Relaxed structures from a DFT study of interstitial F next to interstitial F in Ge (Fd-3m)

They can include metastable forms and reference structures, such as a clean host or a free molecule. Learned potentials proposed many of the starting structures, and made any amorphous part.

A periodic cell (F2Ge256), relaxed in HSE06:
258
Lattice="-11.372 11.372 11.372 11.372 -11.372 11.372 11.372 11.372 -11.372" pbc="T T T"
Ge 11.333 11.347 -8.548
Ge 9.944 9.932 -7.101
Ge 14.214 5.685 -5.685
Ge 5.684 8.528 -5.685
Ge 11.37 8.519 -5.683
Ge 8.525 11.369 -5.692
Ge 7.117 4.265 -4.267
Ge 12.791 4.265 -4.264
Ge 4.267 7.111 -4.259
Ge 9.953 7.103 -4.262
Ge 7.108 9.952 -4.265
Ge 8.533 2.843 -2.844
Ge 14.209 2.847 -2.839
Ge 2.822 2.857 -2.787
Ge 5.704 5.691 -2.849
Ge 11.372 5.685 -2.84
Ge 2.848 8.547 -2.849
Ge 8.539 8.536 -2.848
Ge 5.692 11.383 -2.848
Ge 2.842 14.216 -2.84
Ge 7.115 1.421 -1.421
Ge 12.791 1.423 -1.416
Ge 4.288 4.302 -1.402
Ge 9.953 4.263 -1.42
Ge 15.63 4.269 -1.421
Ge 1.459 7.132 -1.402
Ge 7.124 7.119 -1.424
Ge 12.794 7.115 -1.427
Ge 4.276 9.967 -1.424
Ge 9.961 9.961 -1.428
Ge 1.419 12.797 -1.42
Ge 7.118 12.804 -1.428
Ge 4.272 15.637 -1.427
Ge 1.425 18.473 -1.421
F 1.209 4.053 -0.201
Ge 11.371 2.841 0.004
Ge 17.041 2.835 -0.003
Ge 5.704 2.856 -0.004
Ge 8.539 5.693 -0.001
Ge 14.212 5.694 -0.001
Ge 3.077 5.921 0.009
Ge 0.013 8.548 -0.004
Ge 11.377 8.538 -0.003
Ge 5.784 8.628 -0.011
Ge 2.85 11.382 -0.001
Ge 8.571 11.414 -0.007
Ge -0.002 14.215 0.004
Ge 5.694 14.22 -0.003
Ge 2.85 17.055 -0.001
Ge 21.087 1.187 1.412
Ge 4.282 1.426 1.406
Ge 9.953 1.414 1.423
Ge 15.626 1.414 1.423
Ge 7.123 4.272 1.424
Ge 12.793 4.266 1.417
Ge 18.46 4.251 1.425
Ge 9.959 7.115 1.419
Ge 1.429 9.967 1.424
Ge 7.173 10.016 1.427
Ge 4.271 12.802 1.419
Ge 1.423 15.637 1.417
Ge 1.408 21.304 1.426
Ge 4.427 7.27 1.47
F 0.212 3.054 1.622
Ge 1.752 4.596 1.555
Ge 8.532 -2.847 2.847
Ge 5.688 -0.004 2.836
Ge 11.37 -0.008 2.849
Ge 17.041 -0.012 2.845
Ge 8.535 2.839 2.842
Ge 14.211 2.845 2.841
Ge 19.876 2.805 2.824
Ge 11.373 5.684 2.838
Ge 17.05 5.686 2.843
Ge 8.547 8.543 2.842
Ge -0.005 11.378 2.842
Ge 5.7 11.391 2.842
Ge 2.841 14.217 2.838
Ge 0.001 17.054 2.841
Ge 2.842 19.893 2.843
Ge 2.921 2.867 2.86
Ge 5.731 5.713 2.856
Ge 0.023 5.764 2.86
Ge 2.869 8.575 2.856
Ge 1.406 1.442 4.208
Ge -1.402 4.25 4.208
Ge 7.113 -4.266 4.274
Ge 12.788 -4.271 4.279
Ge 4.262 -1.421 4.258
Ge 9.952 -1.43 4.274
Ge 15.625 -1.428 4.269
Ge 7.11 1.418 4.261
Ge 12.792 1.422 4.262
Ge 18.461 1.416 4.271
Ge 4.317 4.287 4.289
Ge 9.955 4.26 4.26
Ge 15.631 4.264 4.265
Ge 7.139 7.123 4.28
Ge 12.795 7.101 4.258
Ge 1.444 7.16 4.289
Ge -1.425 9.954 4.261
Ge 4.28 9.982 4.28
Ge 9.961 9.956 4.268
Ge -4.274 12.795 4.274
Ge 1.417 12.799 4.26
Ge 7.112 12.804 4.268
Ge -1.421 15.635 4.262
Ge 4.258 15.638 4.258
Ge 1.421 18.475 4.265
Ge 2.826 0.015 5.649
Ge -2.829 5.67 5.649
Ge 8.536 -5.685 5.705
Ge 14.21 -5.69 5.704
Ge 11.369 -2.852 5.704
Ge 5.685 -2.841 5.685
Ge 8.529 -0.003 5.687
Ge 14.212 0.004 5.684
Ge 0.003 2.847 5.661
Ge 5.711 2.843 5.7
Ge 11.373 2.842 5.685
Ge 17.048 2.842 5.688
Ge 2.852 5.695 5.685
Ge 8.542 5.679 5.688
Ge 14.213 5.686 5.687
Ge -5.684 8.528 5.685
Ge 5.689 8.532 5.685
Ge 11.372 8.514 5.677
Ge 0 8.554 5.7
Ge -2.846 11.373 5.687
Ge 2.835 11.386 5.688
Ge 8.525 11.368 5.684
Ge -5.695 14.213 5.704
Ge -0.002 14.217 5.685
Ge 5.671 14.216 5.677
Ge -2.839 17.055 5.684
Ge 12.789 -7.111 7.133
Ge 4.263 -4.262 7.107
Ge 9.966 -4.279 7.145
Ge 1.423 -1.413 7.09
Ge 7.108 -1.424 7.109
Ge 12.794 -1.412 7.105
Ge -1.418 1.426 7.09
Ge 4.256 1.42 7.088
Ge 9.95 1.423 7.106
Ge 15.632 1.424 7.11
Ge -4.256 4.266 7.089
Ge 1.422 4.265 7.092
Ge 7.121 4.264 7.117
Ge 12.794 4.262 7.108
Ge -7.105 7.107 7.107
Ge -1.423 7.1 7.088
Ge 4.268 7.111 7.11
Ge 9.957 7.093 7.105
Ge 7.104 9.947 7.108
Ge 12.793 9.925 7.094
Ge -4.267 9.951 7.109
Ge 1.42 9.965 7.117
Ge -7.123 12.81 7.145
Ge -1.421 12.794 7.106
Ge 4.25 12.8 7.105
Ge 9.94 12.784 7.108
Ge 7.082 15.636 7.094
Ge 5.682 -5.683 8.533
Ge 2.841 -2.834 8.519
Ge 8.53 -2.844 8.536
Ge 0.004 0.006 8.515
Ge 5.679 0.002 8.519
Ge 11.372 0.005 8.528
Ge -2.837 2.848 8.515
Ge 2.84 2.841 8.516
Ge 8.535 2.841 8.536
Ge -5.678 5.684 8.519
Ge -0.003 5.684 8.516
Ge 5.68 5.675 8.526
Ge 11.376 5.68 8.533
Ge -8.526 8.526 8.533
Ge -2.842 8.523 8.519
Ge 2.832 8.524 8.526
Ge 8.513 8.497 8.514
Ge 11.348 11.319 8.505
Ge -5.687 11.374 8.536
Ge -0.002 11.378 8.536
Ge 5.654 11.356 8.514
Ge 8.476 14.192 8.505
Ge 11.386 -5.707 8.585
Ge 9.871 -7.131 9.934
Ge 4.261 -1.417 9.946
Ge 1.422 1.424 9.943
Ge 7.1 1.422 9.946
Ge -1.42 4.265 9.943
Ge 4.256 4.256 9.945
Ge -4.261 7.104 9.946
Ge 1.413 7.1 9.945
Ge -1.422 9.944 9.946
Ge 9.923 9.904 9.937
Ge 7.061 12.767 9.937
Ge 7.104 -4.261 9.957
Ge 9.95 -1.414 9.951
Ge 9.951 4.263 9.956
Ge 7.093 7.089 9.951
Ge -7.104 9.948 9.957
Ge 4.245 9.936 9.951
Ge 11.04 -8.861 11.238
Ge 8.366 11.209 11.323
Ge 8.51 -5.691 11.387
Ge 5.68 -2.837 11.372
Ge 2.841 0.004 11.369
Ge 8.523 0.003 11.37
Ge 5.679 2.84 11.371
Ge 0.007 2.85 11.366
Ge -2.839 5.685 11.369
Ge 2.819 5.663 11.366
Ge 8.521 5.677 11.375
Ge -5.681 8.523 11.372
Ge -0.003 8.523 11.371
Ge 5.62 8.463 11.366
Ge 11.364 8.513 11.369
Ge -8.534 11.354 11.387
Ge -2.84 11.366 11.37
Ge 2.834 11.365 11.375
Ge 4.261 -4.259 12.795
Ge 9.955 -4.246 12.778
Ge 1.424 -1.415 12.795
Ge 7.101 -1.416 12.793
Ge -1.399 1.445 12.799
Ge 4.26 1.423 12.796
Ge 9.942 1.424 12.795
Ge -4.259 4.267 12.795
Ge 1.413 4.257 12.799
Ge 7.098 4.259 12.797
Ge -7.102 7.104 12.795
Ge -1.421 7.103 12.796
Ge 4.222 7.065 12.801
Ge 9.943 7.097 12.795
Ge -4.259 9.945 12.793
Ge 1.415 9.942 12.797
Ge 7.008 9.852 12.805
Ge 2.842 -2.837 14.22
Ge 8.525 -2.84 14.208
Ge 0.008 0.008 14.22
Ge 5.681 0.003 14.219
Ge 2.84 2.842 14.223
Ge 8.521 2.842 14.221
Ge -2.836 2.851 14.22
Ge -5.68 5.685 14.22
Ge -0.001 5.684 14.223
Ge 5.675 5.675 14.222
Ge 2.832 8.518 14.222
Ge 8.516 8.512 14.217
Ge 7.107 -4.266 15.629
Ge 4.262 -1.415 15.646
Ge 1.423 1.424 15.65
Ge -1.42 4.267 15.65
Ge 7.1 7.097 15.641
Ge 4.258 4.26 15.651
Ge 2.844 0.008 17.077
Ge -0.001 2.842 17.074
Ge 1.397 1.343 21.306

A periodic cell (F2Ge256), relaxed in r2SCAN:
258
Lattice="-11.3521 11.3521 11.3521 11.3521 -11.3521 11.3521 11.3521 11.3521 -11.3521" pbc="T T T"
Ge 11.314 11.329 -8.534
Ge 9.928 9.915 -7.089
Ge 14.189 5.675 -5.675
Ge 5.674 8.513 -5.675
Ge 11.351 8.505 -5.673
Ge 8.511 11.349 -5.682
Ge 7.104 4.258 -4.259
Ge 12.769 4.258 -4.256
Ge 4.259 7.098 -4.251
Ge 9.936 7.091 -4.255
Ge 7.096 9.934 -4.258
Ge 8.518 2.838 -2.839
Ge 14.184 2.842 -2.834
Ge 2.817 2.851 -2.781
Ge 5.693 5.681 -2.844
Ge 11.352 5.675 -2.835
Ge 2.842 8.532 -2.844
Ge 8.524 8.521 -2.843
Ge 5.682 11.363 -2.843
Ge 2.837 14.191 -2.835
Ge 7.102 1.419 -1.419
Ge 12.769 1.421 -1.413
Ge 4.28 4.295 -1.399
Ge 9.936 4.255 -1.417
Ge 15.603 4.261 -1.418
Ge 1.456 7.118 -1.399
Ge 7.111 7.107 -1.421
Ge 12.771 7.103 -1.424
Ge 4.268 9.95 -1.421
Ge 9.943 9.944 -1.426
Ge 1.417 12.774 -1.417
Ge 7.106 12.782 -1.426
Ge 4.264 15.61 -1.424
Ge 1.423 18.441 -1.418
F 1.203 4.042 -0.209
Ge 2.832 -0.018 0.016
Ge 11.351 2.836 0.004
Ge 17.012 2.83 -0.002
Ge 5.694 2.851 -0.004
Ge 8.524 5.683 -0.001
Ge 14.187 5.684 -0.001
Ge 3.071 5.91 0.011
Ge 0.013 8.532 -0.004
Ge 11.357 8.523 -0.003
Ge 5.774 8.612 -0.011
Ge 2.845 11.362 -0.001
Ge 8.556 11.394 -0.007
Ge -0.002 14.19 0.004
Ge 5.684 14.195 -0.003
Ge 2.845 17.025 -0.001
Ge 21.051 1.185 1.408
Ge 4.274 1.424 1.404
Ge 9.935 1.411 1.42
Ge 15.598 1.412 1.421
Ge 18.428 4.244 1.423
Ge 7.111 4.265 1.422
Ge 12.771 4.259 1.415
Ge 9.941 7.102 1.416
Ge 1.426 9.949 1.422
Ge 7.16 9.999 1.425
Ge 4.264 12.78 1.416
Ge 1.42 15.609 1.415
Ge 1.405 21.267 1.423
Ge 4.419 7.257 1.468
F 0.215 3.053 1.629
Ge 1.748 4.586 1.556
Ge 8.517 -2.843 2.842
Ge 5.678 -0.004 2.831
Ge 11.351 -0.008 2.844
Ge 17.011 -0.012 2.84
Ge 8.52 2.834 2.837
Ge 14.186 2.84 2.836
Ge 19.842 2.8 2.818
Ge 11.353 5.674 2.833
Ge 17.02 5.676 2.838
Ge 8.532 8.528 2.837
Ge -0.005 11.358 2.837
Ge 5.69 11.371 2.837
Ge -2.846 14.189 2.844
Ge 2.836 14.192 2.833
Ge 0.001 17.025 2.836
Ge 2.837 19.859 2.838
Ge 2.918 2.862 2.856
Ge 5.722 5.703 2.852
Ge 0.024 5.757 2.856
Ge 2.865 8.561 2.852
Ge 1.405 1.44 4.201
Ge -1.399 4.244 4.201
Ge 7.101 -4.259 4.267
Ge 12.766 -4.263 4.272
Ge 4.255 -1.419 4.25
Ge 9.934 -1.428 4.267
Ge 15.598 -1.426 4.262
Ge 7.098 1.416 4.254
Ge 12.77 1.42 4.254
Ge 18.429 1.414 4.263
Ge 4.311 4.28 4.283
Ge 9.938 4.253 4.253
Ge 15.604 4.257 4.258
Ge 1.442 7.149 4.283
Ge 7.127 7.111 4.273
Ge 12.772 7.088 4.25
Ge -1.423 9.936 4.254
Ge 9.943 9.938 4.26
Ge 4.272 9.965 4.273
Ge -4.266 12.773 4.267
Ge 1.414 12.777 4.253
Ge 7.1 12.782 4.26
Ge -1.419 15.608 4.254
Ge 4.25 15.611 4.25
Ge -4.264 18.437 4.262
Ge 1.418 18.443 4.258
Ge 2.821 0.014 5.639
Ge 0.004 2.842 5.65
Ge -2.824 5.66 5.639
Ge 8.521 -5.675 5.695
Ge 14.185 -5.681 5.695
Ge 5.675 -2.836 5.675
Ge 11.35 -2.847 5.694
Ge 8.514 -0.003 5.677
Ge 14.187 0.004 5.674
Ge 5.702 2.838 5.691
Ge 11.354 2.837 5.676
Ge 17.018 2.837 5.679
Ge 2.847 5.686 5.676
Ge 8.528 5.669 5.679
Ge 14.188 5.676 5.678
Ge -5.674 8.513 5.675
Ge 0 8.54 5.691
Ge 5.679 8.517 5.676
Ge 11.352 8.499 5.666
Ge 8.51 11.348 5.674
Ge -2.841 11.353 5.677
Ge 2.83 11.366 5.679
Ge -5.685 14.188 5.694
Ge -0.002 14.192 5.676
Ge 5.661 14.191 5.666
Ge -2.834 17.025 5.674
Ge 12.766 -7.099 7.122
Ge 4.256 -4.254 7.094
Ge 9.949 -4.271 7.133
Ge 1.42 -1.41 7.078
Ge 7.095 -1.421 7.097
Ge 12.772 -1.41 7.093
Ge -1.415 1.423 7.077
Ge 4.249 1.418 7.076
Ge 9.933 1.42 7.094
Ge 15.604 1.422 7.097
Ge -4.249 4.259 7.078
Ge 1.419 4.258 7.079
Ge 7.11 4.256 7.105
Ge 12.772 4.255 7.096
Ge -7.093 7.094 7.094
Ge -1.421 7.087 7.076
Ge 4.26 7.099 7.098
Ge 9.94 7.081 7.093
Ge -4.26 9.934 7.097
Ge 1.418 9.948 7.105
Ge 7.091 9.93 7.096
Ge 12.77 9.907 7.08
Ge -7.11 12.787 7.133
Ge -1.418 12.771 7.094
Ge 4.242 12.778 7.093
Ge 9.923 12.761 7.096
Ge 7.068 15.609 7.08
Ge 5.672 -5.673 8.518
Ge 2.836 -2.829 8.505
Ge 8.515 -2.839 8.521
Ge 0.004 0.006 8.5
Ge 5.669 0.002 8.505
Ge 11.352 0.004 8.513
Ge -2.832 2.843 8.5
Ge 2.835 2.836 8.501
Ge 8.52 2.836 8.521
Ge -5.668 5.674 8.505
Ge -0.003 5.674 8.501
Ge 5.671 5.665 8.511
Ge 11.356 5.671 8.519
Ge -8.511 8.511 8.518
Ge -2.837 8.508 8.505
Ge 2.827 8.509 8.511
Ge 8.498 8.482 8.499
Ge 5.643 11.336 8.499
Ge 11.328 11.298 8.489
Ge -5.677 11.354 8.521
Ge -0.002 11.359 8.521
Ge 8.46 14.167 8.489
Ge 11.365 -5.697 8.571
Ge 9.852 -7.119 9.916
Ge 7.092 -4.253 9.94
Ge 4.253 -1.415 9.929
Ge 9.933 -1.412 9.933
Ge 1.419 1.421 9.926
Ge 7.088 1.42 9.929
Ge 4.249 4.249 9.928
Ge -1.417 4.257 9.926
Ge 9.934 4.255 9.939
Ge -4.253 7.092 9.929
Ge 1.41 7.087 9.928
Ge 7.08 7.076 9.934
Ge -7.092 9.93 9.94
Ge -1.419 9.927 9.929
Ge 4.238 9.919 9.934
Ge 9.906 9.886 9.919
Ge 7.048 12.744 9.919
Ge 11.022 -8.844 11.216
Ge 2.836 0.004 11.349
Ge 0.007 2.846 11.347
Ge -2.834 5.675 11.349
Ge 2.814 5.653 11.347
Ge 5.61 8.448 11.347
Ge 11.344 8.498 11.35
Ge 8.351 11.19 11.303
Ge 8.496 -5.681 11.368
Ge 5.67 -2.832 11.352
Ge 8.508 0.003 11.351
Ge 5.669 2.835 11.351
Ge 8.506 5.667 11.355
Ge -5.671 8.508 11.352
Ge -0.003 8.508 11.351
Ge -2.835 11.346 11.351
Ge 2.829 11.345 11.355
Ge 4.253 -4.251 12.773
Ge 9.938 -4.239 12.756
Ge 1.421 -1.413 12.772
Ge 7.089 -1.413 12.771
Ge -1.396 1.442 12.777
Ge 4.252 1.42 12.774
Ge 9.925 1.422 12.772
Ge 1.411 4.249 12.777
Ge -4.251 4.26 12.772
Ge 7.086 4.252 12.775
Ge -7.09 7.092 12.773
Ge -1.418 7.09 12.774
Ge 4.214 7.053 12.779
Ge 9.925 7.085 12.773
Ge 6.996 9.835 12.782
Ge -4.252 9.927 12.771
Ge 1.413 9.924 12.775
Ge 2.837 -2.832 14.195
Ge 8.51 -2.835 14.184
Ge 0.008 0.008 14.196
Ge 5.671 0.003 14.195
Ge -2.831 2.846 14.196
Ge 2.835 2.837 14.198
Ge -5.67 5.675 14.195
Ge -0.001 5.674 14.198
Ge 5.665 5.665 14.197
Ge 2.827 8.503 14.197
Ge 8.502 8.497 14.193
Ge 7.095 -4.259 15.602
Ge 4.255 -1.413 15.619
Ge 1.421 1.421 15.623
Ge -1.417 4.259 15.623
Ge 4.25 4.252 15.624
Ge 2.839 0.008 17.047
Ge -0.001 2.837 17.044
Ge 1.394 1.338 21.268
